Relaxed structures: P6/mmm CoSn(10-10) on R-3m Ba3V2O8(0001)

4 cells of CoSn(10-10) on 3 of Ba3V2O8(0001), with [1-21-6] along [10-10]; the film is strained by +3.3% and −4.8% in the plane and +1.2% along its normal. The learned potential PET-MAD placed the film on the substrate, for up to three pairs of terminations. DFT then relaxed up to 6 Å on each side of the interface, with the rest of the substrate held and the rest of the film rigid, and the same atoms of each slab alone.

The interface (27 Ba, 36 Co, 72 O, 36 Sn and 18 V atoms), relaxed in r2SCAN+rVV10:
189
Lattice="0 9.9606 0 -8.6261 -4.9803 0 0 0 48" pbc="T T F"
Ba -5.745 -0.002 7.043
Ba -8.62 4.979 7.043
Ba -2.87 4.979 7.043
O -7.123 -2.504 7.505
O -2.897 0.064 7.491
O -7.234 2.442 7.501
O -1.483 2.442 7.501
O -4.248 2.477 7.505
O -5.773 5.044 7.491
O -0.022 5.044 7.491
O -4.359 7.423 7.501
O -1.373 7.457 7.505
V -2.875 1.658 8.092
V -5.75 6.638 8.092
V 0.001 6.638 8.092
O -5.752 -0.006 9.509
O -2.876 4.974 9.509
O -0.001 9.954 9.509
Ba -8.625 -1.654 9.582
Ba -2.874 -1.654 9.582
Ba -5.75 3.327 9.582
O -8.625 1.642 9.805
O -2.874 1.642 9.805
O -5.749 6.622 9.805
V -5.751 0 11.22
V 0 0 11.22
V -2.876 4.98 11.22
O -7.15 -0.808 11.786
O -4.352 -0.808 11.786
O -1.399 -0.808 11.786
O -5.751 1.616 11.786
O 0 1.615 11.786
O -7.227 4.173 11.786
O -4.274 4.173 11.786
O -1.476 4.173 11.786
O -2.875 6.596 11.786
Ba -5.751 -3.32 12.361
Ba -2.875 1.66 12.361
Ba 0 6.64 12.361
Ba -2.875 -1.66 13.992
Ba -5.751 3.32 13.992
Ba 0 3.32 13.992
O -7.227 -4.173 14.566
O -5.751 -1.615 14.566
O -7.15 0.808 14.566
O -4.352 0.808 14.566
O -1.399 0.808 14.566
O -2.875 3.365 14.566
O -4.274 5.788 14.566
O -1.476 5.788 14.566
O 0 8.345 14.566
V -5.751 0 15.15
V 0 0 15.15
V -2.875 4.98 15.15
O -2.875 -1.66 16.595
O -5.751 3.32 16.595
O 0 3.32 16.595
Ba -5.751 -3.32 16.724
Ba -2.875 1.66 16.724
Ba 0 6.64 16.724
O -5.751 0 16.853
O 0 0 16.853
O -2.875 4.98 16.853
V -2.875 -1.66 18.298
V -5.751 3.32 18.298
V 0 3.32 18.298
O -7.227 -2.468 18.882
O -4.274 -2.468 18.882
O -2.875 -0.045 18.882
O -7.15 2.512 18.882
O -4.352 2.512 18.882
O -1.399 2.512 18.882
O -5.751 4.936 18.882
O 0 4.936 18.882
O -1.476 7.493 18.882
Ba -5.751 0 19.456
Ba 0 0 19.456
Ba -2.875 4.98 19.456
Ba -5.751 -3.32 21.087
Ba -2.875 1.66 21.087
Ba 0 6.64 21.087
O -7.227 -0.852 21.662
O -4.274 -0.852 21.662
O -1.476 -0.852 21.662
O -5.751 1.705 21.662
O 0 1.705 21.662
O -7.15 4.128 21.662
O -4.352 4.128 21.662
O -1.399 4.128 21.662
O -2.875 6.685 21.662
V -2.878 -1.66 22.237
V -5.744 3.323 22.241
V -0.003 3.318 22.227
O -2.941 2.062 23.584
O -5.365 6.348 23.709
Ba -5.957 0.136 23.831
Ba -8.615 4.738 23.848
Ba -2.883 4.969 23.84
O -8.576 -1.573 23.92
O -8.525 1.823 23.88
O -5.797 3.289 23.945
O -2.792 8.315 23.935
V -2.905 1.744 25.246
V -5.715 6.583 25.353
V -0.061 6.621 25.581
O -5.88 -1.736 25.71
O -1.552 0.825 25.692
O -4.313 0.921 25.777
O -7.143 5.792 25.802
O -1.423 5.74 25.933
O -2.847 3.225 26.098
O -7.316 0.788 26.18
Ba -8.575 -1.87 26.429
O -4.434 5.966 26.391
O -0.153 8.206 26.369
Ba -3.094 -1.363 26.471
Ba -5.67 3.248 26.562
Sn -4.563 6.195 28.648
Sn -0.202 8.732 28.589
Sn -6.694 0.123 28.674
Sn -2.494 2.555 28.774
Co -6.646 -2.375 29.585
Co -4.646 -1.262 29.585
Co -2.314 0.068 29.585
Co -0.356 1.266 29.589
Co -6.799 2.51 29.638
Co -4.517 3.817 29.657
Co -2.475 4.984 29.664
Co -0.171 6.308 29.665
Sn -0.234 3.787 30.215
Sn -6.752 5.05 30.197
Sn -2.401 7.521 30.182
Sn -4.577 1.261 30.257
Co -7.807 -3.064 31.736
Co -3.482 -0.597 31.739
Co -5.661 3.172 31.763
Co -1.336 5.656 31.755
Sn -5.643 -1.833 31.883
Sn -1.331 0.659 31.882
Sn -7.813 1.93 31.911
Sn -3.5 4.417 31.909
Sn -4.569 1.291 33.273
Sn -0.259 3.782 33.264
Sn -6.731 5.033 33.265
Sn -2.415 7.518 33.262
Co -6.729 -2.442 34.107
Co -4.573 -1.197 34.106
Co -2.416 0.049 34.107
Co -0.26 1.293 34.106
Co -6.729 2.538 34.106
Co -4.573 3.784 34.107
Co -2.416 5.028 34.106
Co -0.259 6.274 34.107
Sn -6.727 0.048 34.9
Sn -2.414 2.538 34.9
Sn -4.571 6.274 34.9
Sn -0.258 8.764 34.9
Sn -7.805 -3.07 36.375
Co -5.651 -1.822 36.383
Sn -3.492 -0.58 36.375
Co -1.338 0.669 36.383
Co -7.807 1.914 36.383
Sn -5.649 3.155 36.375
Co -3.494 4.404 36.383
Sn -1.335 5.646 36.375
Sn -6.731 0.046 37.91
Sn -2.418 2.537 37.91
Sn -4.574 6.272 37.91
Sn -0.261 8.762 37.91
Co -6.745 -2.451 38.646
Co -4.558 -1.19 38.641
Co -2.432 0.039 38.646
Co -0.245 1.3 38.641
Co -6.715 2.545 38.641
Co -4.588 3.775 38.646
Co -2.401 5.035 38.641
Co -0.276 6.265 38.646
Sn -4.576 1.292 39.63
Sn -0.263 3.782 39.63
Sn -6.732 5.027 39.63
Sn -2.419 7.517 39.63
Co -7.807 -3.063 40.866
Sn -5.645 -1.826 40.939
Co -3.494 -0.573 40.866
Sn -1.332 0.664 40.939
Sn -7.802 1.909 40.939
Co -5.65 3.162 40.866
Sn -3.489 4.399 40.939
Co -1.337 5.652 40.866

The strained slab of P6/mmm CoSn(10-10) alone (36 Co and 36 Sn atoms), relaxed in r2SCAN+rVV10:
72
Lattice="0 9.9606 0 -8.6261 -4.9803 0 0 0 25.6" pbc="T T F"
Sn -6.748 0.063 6.701
Sn -2.435 2.553 6.701
Sn -4.591 6.288 6.701
Sn -0.278 8.778 6.7
Co -6.684 -2.395 7.653
Co -4.655 -1.215 7.653
Co -2.371 0.095 7.653
Co -0.342 1.275 7.653
Co -6.811 2.521 7.653
Co -4.528 3.83 7.653
Co -2.498 5.011 7.653
Co -0.215 6.32 7.653
Sn -4.591 1.307 8.218
Sn -0.278 3.797 8.219
Sn -6.748 5.043 8.218
Sn -2.435 7.533 8.219
Co -7.826 -3.05 9.762
Co -3.513 -0.56 9.762
Co -5.669 3.175 9.761
Co -1.356 5.665 9.761
Sn -5.669 -1.805 9.901
Sn -1.356 0.685 9.901
Sn -7.826 1.93 9.901
Sn -3.513 4.42 9.901
Sn -4.59 1.308 11.27
Sn -0.277 3.798 11.27
Sn -6.747 5.043 11.27
Sn -2.433 7.533 11.27
Co -6.747 -2.427 12.111
Co -4.591 -1.182 12.111
Co -2.434 0.063 12.111
Co -0.278 1.308 12.111
Co -6.748 2.553 12.111
Co -4.591 3.798 12.111
Co -2.435 5.043 12.111
Co -0.278 6.288 12.111
Sn -6.746 0.063 12.904
Sn -2.433 2.553 12.904
Sn -4.589 6.288 12.904
Sn -0.276 8.778 12.904
Sn -7.823 -3.055 14.38
Co -5.669 -1.807 14.387
Sn -3.51 -0.565 14.38
Co -1.356 0.683 14.387
Co -7.826 1.928 14.387
Sn -5.667 3.17 14.38
Co -3.513 4.418 14.387
Sn -1.354 5.66 14.38
Sn -6.749 0.061 15.914
Sn -2.436 2.551 15.914
Sn -4.593 6.286 15.914
Sn -0.28 8.776 15.914
Co -4.576 -1.176 16.645
Co -0.263 1.315 16.645
Co -6.733 2.56 16.645
Co -2.42 5.05 16.645
Co -6.763 -2.436 16.65
Co -2.45 0.054 16.65
Co -4.607 3.789 16.65
Co -0.294 6.279 16.65
Sn -4.594 1.306 17.634
Sn -0.281 3.796 17.634
Sn -6.751 5.041 17.634
Sn -2.438 7.532 17.634
Co -7.825 -3.049 18.87
Sn -5.664 -1.811 18.944
Co -3.512 -0.558 18.87
Sn -1.351 0.679 18.944
Sn -7.82 1.924 18.944
Co -5.669 3.177 18.87
Sn -3.507 4.414 18.944
Co -1.356 5.667 18.87

The interface (27 Ba, 36 Co, 72 O, 36 Sn and 18 V atoms), relaxed in r2SCAN+rVV10:
189
Lattice="0 9.9606 0 -8.6261 -4.9803 0 0 0 48" pbc="T T F"
Ba -5.745 -0.002 6.948
Ba -8.62 4.979 6.948
Ba -2.87 4.979 6.948
O -7.123 -2.504 7.41
O -2.897 0.064 7.397
O -7.234 2.442 7.407
O -1.483 2.442 7.407
O -4.248 2.477 7.41
O -5.773 5.044 7.397
O -0.022 5.044 7.397
O -4.359 7.423 7.407
O -1.373 7.457 7.41
V -2.875 1.658 7.998
V -5.75 6.638 7.998
V 0.001 6.638 7.998
O -5.752 -0.006 9.415
O -2.876 4.974 9.415
O -0.001 9.954 9.415
Ba -8.625 -1.654 9.488
Ba -2.874 -1.654 9.488
Ba -5.75 3.327 9.488
O -8.625 1.642 9.71
O -2.874 1.642 9.71
O -5.749 6.622 9.71
V -5.751 0 11.125
V 0 0 11.125
V -2.876 4.98 11.125
O -7.15 -0.808 11.692
O -4.352 -0.808 11.692
O -1.399 -0.808 11.692
O -5.751 1.616 11.692
O 0 1.615 11.692
O -7.227 4.173 11.692
O -4.274 4.173 11.692
O -1.476 4.173 11.692
O -2.875 6.596 11.692
Ba -5.751 -3.32 12.266
Ba -2.875 1.66 12.266
Ba 0 6.64 12.266
Ba -2.875 -1.66 13.898
Ba -5.751 3.32 13.898
Ba 0 3.32 13.898
O -7.227 -4.173 14.472
O -5.751 -1.615 14.472
O -7.15 0.808 14.472
O -4.352 0.808 14.472
O -1.399 0.808 14.472
O -2.875 3.365 14.472
O -4.274 5.788 14.472
O -1.476 5.788 14.472
O 0 8.345 14.472
V -5.751 0 15.055
V 0 0 15.055
V -2.875 4.98 15.055
O -2.875 -1.66 16.5
O -5.751 3.32 16.5
O 0 3.32 16.5
Ba -5.751 -3.32 16.63
Ba -2.875 1.66 16.63
Ba 0 6.64 16.63
O -5.751 0 16.759
O 0 0 16.759
O -2.875 4.98 16.759
V -2.875 -1.66 18.204
V -5.751 3.32 18.204
V 0 3.32 18.204
O -7.227 -2.468 18.787
O -4.274 -2.468 18.787
O -2.875 -0.045 18.787
O -7.15 2.512 18.787
O -4.352 2.512 18.787
O -1.399 2.512 18.787
O -5.751 4.936 18.787
O 0 4.936 18.787
O -1.476 7.493 18.787
Ba -5.751 0 19.361
Ba 0 0 19.361
Ba -2.875 4.98 19.361
Ba -5.751 -3.32 20.993
Ba -2.875 1.66 20.993
Ba 0 6.64 20.993
O -7.227 -0.852 21.567
O -4.274 -0.852 21.567
O -1.476 -0.852 21.567
O -5.751 1.705 21.567
O 0 1.705 21.567
O -7.15 4.128 21.567
O -4.352 4.128 21.567
O -1.399 4.128 21.567
O -2.875 6.685 21.567
V -2.877 -1.656 22.136
V -5.748 3.317 22.136
V -0.003 3.319 22.135
O -2.92 1.612 23.494
Ba -8.546 5.01 23.749
O -2.958 -1.671 23.828
Ba -5.611 0.083 23.755
O -5.791 3.247 23.828
O -0.039 3.291 23.822
Ba -2.82 5.052 23.751
O -6.119 6.329 23.881
O -0.45 6.474 23.875
V -2.79 1.707 25.195
V -5.723 -3.291 25.521
V -8.588 1.678 25.515
O -5.563 -1.629 25.741
O -1.376 0.923 25.741
O -7.077 0.971 25.745
O -2.764 3.33 25.725
O -4.141 0.933 25.861
O -8.45 3.33 25.883
O -4.23 5.953 25.898
Ba -8.609 -1.636 26.323
Ba -2.809 -1.527 26.345
Ba -5.597 3.31 26.342
O -6.955 -3.812 26.678
O -1.044 5.871 26.671
Co -7.234 -3.469 28.603
Co -0.896 5.465 28.6
Sn -0.828 0.35 28.897
Sn -3.017 4.136 28.898
Sn -5.173 -2.087 28.967
Co -2.987 -0.898 28.963
Sn -7.294 1.58 28.967
Co -5.174 2.884 28.961
Sn -8.395 -1.5 29.945
Sn -4.063 1.003 30.133
Sn -6.248 4.755 30.125
Sn -1.904 7.193 30.123
Co -8.348 -3.96 31.082
Co -6.29 -2.763 31.103
Co -1.937 -0.264 31.149
Co -8.437 0.954 31.105
Co -1.878 4.753 31.08
Co -4.053 -1.469 31.17
Co -6.201 2.252 31.168
Co -4.093 3.474 31.151
Sn -6.264 -0.267 31.824
Sn -1.884 2.258 31.813
Sn -8.388 3.482 31.84
Sn -4.077 5.979 31.84
Co -0.833 0.385 33.348
Co -2.982 4.106 33.347
Sn -7.316 -3.357 33.398
Co -5.168 -2.117 33.355
Sn -2.997 -0.866 33.403
Co -7.318 1.606 33.355
Sn -5.148 2.86 33.403
Sn -0.84 5.346 33.398
Sn -6.231 -0.25 34.86
Sn -1.918 2.241 34.86
Sn -8.388 3.486 34.86
Sn -4.075 5.976 34.86
Co -8.389 -3.984 35.653
Co -6.232 -2.739 35.653
Co -4.076 -1.494 35.653
Co -1.919 -0.249 35.653
Co -8.389 0.996 35.653
Co -6.232 2.242 35.653
Co -4.076 3.486 35.653
Co -1.919 4.732 35.653
Sn -8.388 -1.493 36.475
Sn -4.075 0.998 36.475
Sn -6.232 4.733 36.475
Sn -1.919 7.223 36.475
Sn -5.154 -2.122 37.88
Sn -0.841 0.368 37.88
Sn -7.311 1.613 37.88
Sn -2.998 4.103 37.88
Co -7.314 -3.362 37.962
Co -3.001 -0.872 37.962
Co -5.157 2.864 37.962
Co -0.845 5.354 37.962
Sn -8.391 -1.494 39.533
Sn -4.078 0.996 39.533
Sn -6.234 4.732 39.533
Sn -1.921 7.222 39.533
Co -8.44 -4.012 40.118
Co -6.186 -2.711 40.119
Co -4.127 -1.522 40.118
Co -1.873 -0.221 40.119
Co -8.342 1.024 40.119
Co -6.284 2.213 40.118
Co -4.029 3.514 40.119
Co -1.971 4.703 40.118
Sn -6.234 -0.247 41.104
Sn -1.921 2.244 41.104
Sn -8.39 3.489 41.104
Sn -4.077 5.979 41.104

The strained slab of P6/mmm CoSn(10-10) alone (36 Co and 36 Sn atoms), relaxed in r2SCAN+rVV10:
72
Lattice="0 9.9606 0 -8.6261 -4.9803 0 0 0 25.6" pbc="T T F"
Co -7.324 -3.365 6.715
Sn -5.167 -2.121 6.695
Co -3.011 -0.875 6.715
Sn -0.854 0.369 6.695
Sn -7.323 1.614 6.695
Co -5.167 2.86 6.715
Sn -3.01 4.105 6.695
Co -0.854 5.35 6.715
Sn -8.401 -1.497 7.916
Sn -4.088 0.993 7.916
Sn -6.245 4.728 7.916
Sn -1.932 7.219 7.916
Co -8.375 -3.971 8.948
Co -6.272 -2.758 8.949
Co -4.062 -1.481 8.948
Co -1.958 -0.267 8.949
Co -8.428 0.978 8.949
Co -6.219 2.254 8.948
Co -4.115 3.468 8.949
Co -1.906 4.744 8.948
Sn -6.245 -0.252 9.668
Sn -1.932 2.238 9.668
Sn -8.401 3.483 9.668
Sn -4.088 5.974 9.668
Sn -7.324 -3.364 11.223
Co -5.166 -2.12 11.197
Sn -3.01 -0.874 11.223
Co -0.853 0.371 11.197
Co -7.323 1.616 11.198
Sn -5.167 2.862 11.223
Co -3.01 4.106 11.197
Sn -0.854 5.352 11.223
Sn -6.244 -0.251 12.696
Sn -1.931 2.239 12.696
Sn -8.4 3.484 12.696
Sn -4.087 5.974 12.696
Co -8.401 -3.985 13.489
Co -6.245 -2.741 13.489
Co -4.088 -1.495 13.489
Co -1.932 -0.25 13.489
Co -8.402 0.995 13.489
Co -6.245 2.24 13.489
Co -4.088 3.485 13.489
Co -1.932 4.73 13.489
Sn -8.4 -1.494 14.311
Sn -4.087 0.996 14.311
Sn -6.244 4.731 14.311
Sn -1.931 7.221 14.311
Sn -5.167 -2.123 15.716
Sn -0.853 0.367 15.716
Sn -7.323 1.612 15.716
Sn -3.01 4.102 15.716
Co -7.327 -3.363 15.798
Co -3.013 -0.873 15.798
Co -5.17 2.862 15.798
Co -0.857 5.352 15.798
Sn -8.403 -1.495 17.369
Sn -4.09 0.995 17.369
Sn -6.247 4.73 17.369
Sn -1.934 7.22 17.369
Co -8.453 -4.014 17.954
Co -6.198 -2.712 17.954
Co -4.14 -1.524 17.954
Co -1.885 -0.222 17.954
Co -8.355 1.023 17.954
Co -6.296 2.212 17.954
Co -4.042 3.513 17.954
Co -1.983 4.702 17.954
Sn -6.246 -0.248 18.94
Sn -1.933 2.242 18.94
Sn -8.403 3.487 18.94
Sn -4.09 5.977 18.94
